Relaxed structures: amorphous Ge30S70

A learned potential made each cell by melting and quenching, and set its density. DFT then relaxed only the atoms.

A cell of the glass (24 Ge and 56 S atoms), relaxed in r2SCAN-D3:
80
Lattice="13.5705 0 0 0 13.5705 0 0 0 13.5705" pbc="T T T"
Ge 11.561 7.699 0.118
S 10.124 2.404 0.377
S 8.308 1.579 0.866
S 7.143 5.773 0.859
Ge 8.145 7.764 1.101
S 6.281 8.983 1.135
Ge 5.276 6.98 1.15
Ge 2.371 6.984 1.505
S 1.369 8.975 1.468
S 0.596 5.773 2.058
Ge 13.145 7.786 2.064
S 9.378 7.962 2.927
S 4.021 6.773 2.98
S 5.322 11.801 2.986
S 10.031 4.499 3.425
S 10.821 11.797 3.585
S 5.212 0.071 3.833
S 0.838 11.359 3.77
S 3.153 0.323 3.961
S 11.08 1.601 3.979
S 12.219 8.403 4.002
Ge 8.894 6.209 4.182
S 6.722 5.951 4.502
S 4.55 10.648 4.536
Ge 2.7 11.884 4.861
Ge 9.647 2.924 4.988
S 9.558 10.938 4.991
Ge 0.106 9.703 5.06
S 7.474 2.441 5.187
Ge 11.306 13.314 5.2
S 1.792 8.432 5.789
S 9.434 12.62 6.239
S 13.15 0.413 6.31
S 9.53 6.672 6.255
Ge 7.341 6.483 6.583
S 12.401 10.569 6.664
S 2.417 11.705 7.063
S 10.014 3.202 7.177
S 6.515 8.481 7.22
Ge 7.767 3.09 7.305
S 13.254 5.764 7.433
Ge 0.266 12.162 7.386
S 8.335 9.381 7.478
Ge 1.003 7.551 7.669
S 6.712 4.929 8.015
S 1.655 2.961 8.388
S 2.791 6.516 8.524
S 6.927 1.49 8.593
Ge 1.169 5.028 8.925
S 0.313 8.995 9.218
S 3.611 0.311 9.307
Ge 8.384 9.93 9.626
S 0.095 12.509 9.593
S 7.2 11.83 9.784
S 10.811 6.705 9.875
S 10.557 10.397 9.985
Ge 2.897 2.241 10.102
Ge 11.902 8.591 10.247
Ge 2.177 12.575 10.43
S 4.548 3.701 10.505
Ge 6.392 2.428 10.566
S 11.484 3.194 10.556
S 3.077 10.529 10.756
S 0.606 5.404 11.073
S 7.126 8.769 11.059
S 9.433 0.486 11.161
Ge 11.956 5.272 11.187
S 7.908 3.867 11.351
Ge 6.464 10.845 11.63
S 1.433 1.854 11.78
Ge 9.714 2.605 11.753
S 5.867 0.77 11.95
S 12.891 8.736 12.242
S 4.332 10.948 12.33
S 2.013 13.559 12.433
Ge 7.874 0.183 12.71
S 3.632 6.675 13.242
S 11.348 5.482 13.302
S 9.601 8.667 13.254
S 7.593 11.668 13.407

A cell of the glass (24 Ge and 56 S atoms), relaxed in r2SCAN-D3:
80
Lattice="13.5705 0 0 0 13.5705 0 0 0 13.5705" pbc="T T T"
S 6.128 8.772 0.004
S 0.719 12.399 0.308
S 7.569 12.15 0.522
S 3.615 10.441 0.699
S 7.266 5.355 0.783
Ge 2.731 6.838 1.796
S 7.461 2.07 1.943
Ge 6.797 7.735 1.887
S 2.35 4.682 2.146
Ge 10.788 9.623 2.105
S 1.127 8.297 2.15
S 11.211 7.488 2.611
Ge 7.229 4.135 2.703
Ge 8.04 11.879 2.673
S 8.691 9.773 2.943
S 4.172 1.061 3.072
S 4.507 7.679 3.084
S 12.16 10.974 3.152
S 9.739 13.153 3.367
Ge 13.219 7.473 3.634
Ge 8.682 1.472 3.723
S 10.217 3.087 3.861
S 5.332 4.155 3.872
S 6.241 11.812 4
S 8.881 4.626 4.167
Ge 1.675 4.609 4.26
S 13.148 5.365 4.369
Ge 5.621 0.309 4.625
S 1.382 12.691 4.57
Ge 4.828 6.127 4.748
Ge 2.737 0.888 4.76
S 1.22 2.538 4.985
Ge 11.957 10.206 5.262
S 7.316 1.48 5.466
S 13.561 8.707 5.488
S 2.852 5.849 5.717
S 9.971 9.267 5.899
S 6.419 6.645 6.224
S 4.219 0.381 6.359
S 10.399 7.386 6.523
S 12.079 11.997 6.562
Ge 0.719 12.367 6.679
S 4.992 9.826 7.044
S 7.82 11.339 7.722
S 1.573 10.683 7.862
Ge 5.671 7.918 7.976
S 1.13 0.386 8.183
S 5.832 11.249 8.257
Ge 11.203 7.69 8.611
S 13.442 7.594 8.676
S 0.017 3.962 8.937
S 4.076 6.674 8.977
S 10.704 9.68 9.442
Ge 8.521 10.008 9.38
S 7.29 8.118 9.52
S 11.069 1.361 9.641
Ge 1.318 12.135 9.561
Ge 13.023 5.863 9.973
S 10.782 6.029 10.027
S 3.025 8.184 9.964
Ge 12.709 2.63 10.463
S 12.893 11.881 10.519
S 8.353 11.513 11.048
S 2.999 12.032 10.982
S 0.749 1.511 11.507
S 7.56 3.588 11.466
Ge 10.361 1.692 11.731
S 8.126 1.641 11.907
S 0.595 5.792 11.887
Ge 2.009 7.527 11.878
S 11.465 3.59 12.111
S 0.769 9.303 12.158
Ge 13.161 13.291 12.217
S 6.266 4.194 12.884
Ge 2.168 10.978 12.861
Ge 8.81 10.607 13.029
S 11.122 0.113 13.092
S 8.137 8.47 13.071
S 3.544 6.728 13.317
S 10.97 10.286 13.558

A cell of the glass (24 Ge and 56 S atoms), relaxed in r2SCAN-D3:
80
Lattice="13.5705 0 0 0 13.5705 0 0 0 13.5705" pbc="T T T"
Ge 2.782 9.005 0.109
S 11.748 0.11 0.152
Ge 11.471 5.768 0.545
Ge 0.349 13.28 0.502
S 10.319 3.863 0.8
S 3.525 7.039 0.868
Ge 9.324 8.775 0.858
S 0.04 5.5 1.17
S 6.935 5.551 1.202
S 1.296 1.576 1.281
Ge 11.483 11.752 1.263
S 3.398 12.145 1.289
Ge 5.364 3.958 1.398
S 0.092 11.453 1.742
S 10.46 7.202 1.942
S 3.539 10.166 1.864
S 6.188 2.024 2.126
S 8.447 11.568 2.468
S 8.18 9.548 2.649
S 4.054 4.37 3.168
S 10.342 11.961 3.174
Ge 1.335 1.478 3.521
Ge 4.814 2.391 3.879
S 3.362 0.679 4.074
S 0.922 3.568 4.174
S 13.426 0.089 4.491
S 6.888 6.861 4.79
S 11.72 5.592 4.897
S 11.125 2.172 5.483
Ge 12.738 3.71 5.569
S 2.645 9.59 5.553
S 1.035 12.415 5.582
S 5.18 6.663 5.706
S 5.992 10.338 5.815
S 5.769 2.479 5.86
S 9.56 9.248 6.19
Ge 4.542 8.75 6.397
S 13.113 8.268 6.463
S 11.105 12.261 6.842
Ge 4.598 0.762 6.919
Ge 12.267 6.252 6.958
Ge 7.655 9.916 7.184
Ge 11.319 0.854 7.301
S 2.594 1.737 7.469
Ge 1.313 13.513 7.524
S 13.421 4.443 7.576
Ge 2.183 9.889 7.714
Ge 9.691 8.249 8.181
S 0.073 9.288 8.171
S 7.891 11.817 8.333
S 9.496 1.625 8.361
S 13.188 1.095 8.492
S 10.618 6.268 8.451
S 3.908 8.723 8.546
S 7.488 8.18 8.592
S 2.409 11.917 8.689
Ge 10.073 11.651 8.763
S 5.715 0.959 9.018
S 10.684 9.664 9.583
S 4.251 1.066 10.403
Ge 10.087 1.212 10.456
S 10.766 12.685 10.621
S 11.48 2.867 11.047
S 8.678 5.208 11.312
S 5.419 6.532 11.325
S 1.879 5.875 11.389
S 3.742 10.017 11.927
S 8.503 1.635 11.984
S 11.88 6.514 12.048
S 1.256 12.875 12.048
S 4.935 13.495 11.979
Ge 9.723 3.486 12.276
Ge 3.749 5.814 12.596
Ge 3.272 12.09 12.605
Ge 7.21 6.242 12.671
S 7.941 8.356 12.723
Ge 0.392 6.677 12.88
S 4.128 3.685 13.147
S 0.602 8.858 13.256
S 10.538 10.336 13.391

A cell of the glass (24 Ge and 56 S atoms), relaxed in r2SCAN-D3:
80
Lattice="13.5705 0 0 0 13.5705 0 0 0 13.5705" pbc="T T T"
S 12.756 4.959 0.123
S 5.358 1.379 0.418
Ge 11.668 9.063 0.451
S 2.352 12.749 0.463
Ge 3.769 11.023 0.58
S 9.487 8.741 0.907
S 11.775 11.25 0.898
S 8.208 12.253 1.154
Ge 2.016 5 1.775
S 3.769 6.343 1.824
Ge 9.774 10.75 1.78
S 13.009 8.179 1.98
Ge 12.472 6.024 2.084
Ge 4.529 2.313 2.22
S 2.398 2.798 2.21
S 8.958 2.149 2.621
S 4.721 10.81 2.577
S 10.519 5.369 2.784
Ge 8.518 0.001 2.904
S 5.969 3.752 3.045
S 0.532 5.24 3.394
Ge 4.733 5.533 3.639
S 0.546 0.329 3.792
Ge 3.591 12.174 3.92
S 4.492 0.756 4.015
S 9.837 10.747 4.008
S 10.268 12.78 4.029
S 1.365 12.042 4.098
S 6.204 6.984 4.445
Ge 6.713 0.07 4.564
Ge 8.982 2.631 4.837
Ge 10.29 6.045 4.964
S 1.13 1.613 5.263
S 8.5 4.691 5.342
S 3.409 5.367 5.428
S 9.78 8.015 5.375
S 10.99 1.969 5.521
S 6.326 11.618 5.49
S 7.373 1.57 6.028
S 4.328 11.784 5.985
S 12.063 5.392 6.25
Ge 5.088 6.565 6.325
S 12.351 12.689 6.782
Ge 0.178 0.805 7.145
Ge 11.455 3.461 7.103
S 4.709 8.592 7.12
S 0.464 9.657 7.229
S 6.06 5.328 7.915
Ge 0.112 11.641 8.244
S 13.1 2.571 8.338
S 1.7 13.224 8.32
S 3.223 2.817 8.435
S 9.792 3.902 8.547
S 13.147 8.344 8.528
S 11.156 8.882 8.671
S 2.595 6.287 8.887
Ge 4.213 4.75 9.003
S 10.151 0.146 9.113
Ge 3.896 8.085 9.11
Ge 9.759 2.175 9.914
S 2.857 9.894 9.864
S 13.106 11.502 10.383
S 7.619 1.95 10.529
Ge 3.63 2.344 10.565
Ge 11.504 9.965 10.601
S 5.305 7.835 10.844
S 4.508 0.313 10.896
S 4.826 4.175 11.05
Ge 9.836 13.039 11.202
S 9.579 10.844 11.351
Ge 4.071 9.48 11.689
S 10.961 2.4 11.822
S 7.989 0.536 11.992
S 12.292 8.397 12.013
S 2.078 2.188 12.185
S 11.513 0.455 12.321
S 5.355 11.081 12.587
Ge 3.524 0.656 12.866
S 1.132 5.536 13.37
S 2.732 9.18 13.457

A cell of the glass (24 Ge and 56 S atoms), relaxed in r2SCAN-D3:
80
Lattice="13.5705 0 0 0 13.5705 0 0 0 13.5705" pbc="T T T"
Ge 12.775 9.173 0.202
S 5.16 10.164 0.233
S 11.527 10.999 0.164
S 10.486 5.392 0.272
S 1.036 13.249 0.337
S 7.048 5.365 0.386
S 8.146 12.557 0.565
S 6.492 0.22 0.679
S 8.35 8.947 0.829
Ge 1.48 11.349 1.423
S 0.171 2.938 1.716
S 12.547 7.684 1.845
Ge 0.032 0.752 1.985
S 11.458 0.186 2.346
Ge 11.749 11.556 2.301
S 3.415 11.494 2.506
Ge 6.275 0.808 2.848
S 4.156 1.495 2.934
S 0.128 10.928 3.114
S 10.306 10.393 3.53
S 7.342 2.63 3.632
Ge 11.435 8.451 3.63
Ge 3.042 13.332 3.738
S 9.918 6.821 3.826
S 1.009 0.609 3.971
S 7.044 12.921 4.345
S 13.071 8.343 5.131
Ge 7.801 1.247 5.315
S 10.019 1.393 5.531
S 3.614 12.777 5.815
Ge 9.311 6.637 5.955
S 4.799 4.898 6.189
S 0.016 12.187 6.302
S 8.514 4.607 6.422
S 7.428 7.765 6.374
S 10.229 13.283 6.674
S 1.488 2.042 6.845
Ge 1.778 13.368 6.948
Ge 6.687 5.756 7.015
Ge 12.017 8.575 7.072
S 10.727 10.362 7.205
S 6.803 1.67 7.275
S 10.876 6.744 7.531
S 7.575 11.538 7.559
S 5.863 10.479 8.015
Ge 12.607 11.234 8.061
Ge 4.288 4.772 8.381
S 13.553 9.251 8.553
Ge 7.269 13.5 8.621
S 11.251 2.522 8.677
Ge 10.68 0.387 8.795
Ge 2.314 1.878 8.886
S 2.425 5.93 9.02
S 2.354 13.228 9.084
S 6.117 5.724 9.174
S 4.324 2.729 9.294
S 3.443 8.866 9.292
S 12.249 12.633 9.736
S 8.928 0.172 10.106
S 0.849 2.834 10.223
Ge 5.759 11.021 10.171
S 5.665 13.261 10.158
S 11.506 5.342 10.335
S 3.196 7.079 10.476
S 3.642 10.358 10.633
Ge 10.82 3.278 10.729
S 7.645 10.299 11.155
S 8.652 3.277 11.295
S 8.378 7.026 11.359
S 12.162 8.239 11.86
S 1.839 2.43 12.021
S 11.773 2.19 12.43
Ge 11.965 6.091 12.365
Ge 8.723 5.144 12.49
S 0.414 5.407 12.924
S 5.126 8.299 12.899
Ge 0.063 3.224 13.105
Ge 7.196 7.466 13.208
Ge 7.308 10.617 13.348
S 1.4 9.688 13.527

A cell of the glass (24 Ge and 56 S atoms), relaxed in r2SCAN-D3:
80
Lattice="13.5705 0 0 0 13.5705 0 0 0 13.5705" pbc="T T T"
S 6.741 3.218 0.082
Ge 11.704 3.638 0.093
S 3.324 1.527 0.288
S 6.247 13.031 0.26
Ge 5.527 1.481 0.774
Ge 10.003 6.779 0.814
S 1.473 10.685 0.813
Ge 3.092 3.545 1.14
S 6.774 9.399 1.464
S 10.558 4.811 1.665
S 4.755 9.276 1.705
S 1.016 3.661 1.981
S 9.862 8.271 2.485
S 4.75 3.828 2.681
S 8.933 12.495 2.863
S 5.41 1.897 2.981
S 1.794 8.117 3.027
S 3.048 6.493 3.216
Ge 7.756 8.367 3.203
S 4.358 10.178 3.547
S 5.165 12.025 3.497
S 6.812 6.419 3.717
Ge 1.535 4.91 3.759
S 9.635 2.269 3.978
Ge 7.299 11.724 4.19
S 13.233 5.838 4.504
Ge 9.345 0.165 4.664
Ge 0.719 7.749 4.967
S 7.729 9.686 5
S 2.625 3.832 5.364
S 12.92 9.424 5.412
S 13.08 2.167 5.453
S 11.137 12.916 5.687
Ge 9.145 3.37 5.844
S 9.79 5.519 5.775
Ge 7.586 5.861 5.756
S 7.511 13.246 5.827
S 6.956 3.738 6.061
S 1.047 12.46 6.27
Ge 1.04 3.121 6.739
S 2.067 7.462 6.735
Ge 11.684 1.15 6.863
S 2.679 9.426 6.872
Ge 0.662 10.388 6.959
S 6.534 7.121 7.269
S 9.913 2.289 7.624
S 2.381 1.767 7.876
S 13.451 4.576 7.967
Ge 1.053 0.031 8.183
S 8.415 10.134 8.366
S 12.573 0.604 8.826
S 13.098 10.075 8.842
Ge 7.808 8.034 8.859
S 3.206 5.264 9.579
S 9.627 7.001 9.607
Ge 1.034 4.847 9.832
S 2.158 12.611 9.804
Ge 7.258 10.549 10.223
S 5.764 12.193 10.216
S 7.174 4.653 10.292
Ge 0.836 10.942 10.427
S 6.338 8.532 10.467
S 4.736 2.172 10.709
S 0.021 6.605 10.739
S 8.189 1.254 11.007
S 1.204 3.067 11.19
Ge 3.318 3.818 11.287
Ge 8.906 5.673 11.268
S 10.646 4.312 11.443
S 2.399 9.637 11.401
Ge 6.705 2.848 11.48
Ge 7.135 13.033 11.778
S 8.561 11.328 11.867
S 12.902 11.569 11.993
Ge 12.489 5.732 12.464
S 3.549 5.065 13.126
S 8.136 6.605 13.141
S 11.578 7.671 13.116
S 1.274 9.165 13.071
S 0.673 12.362 13.277
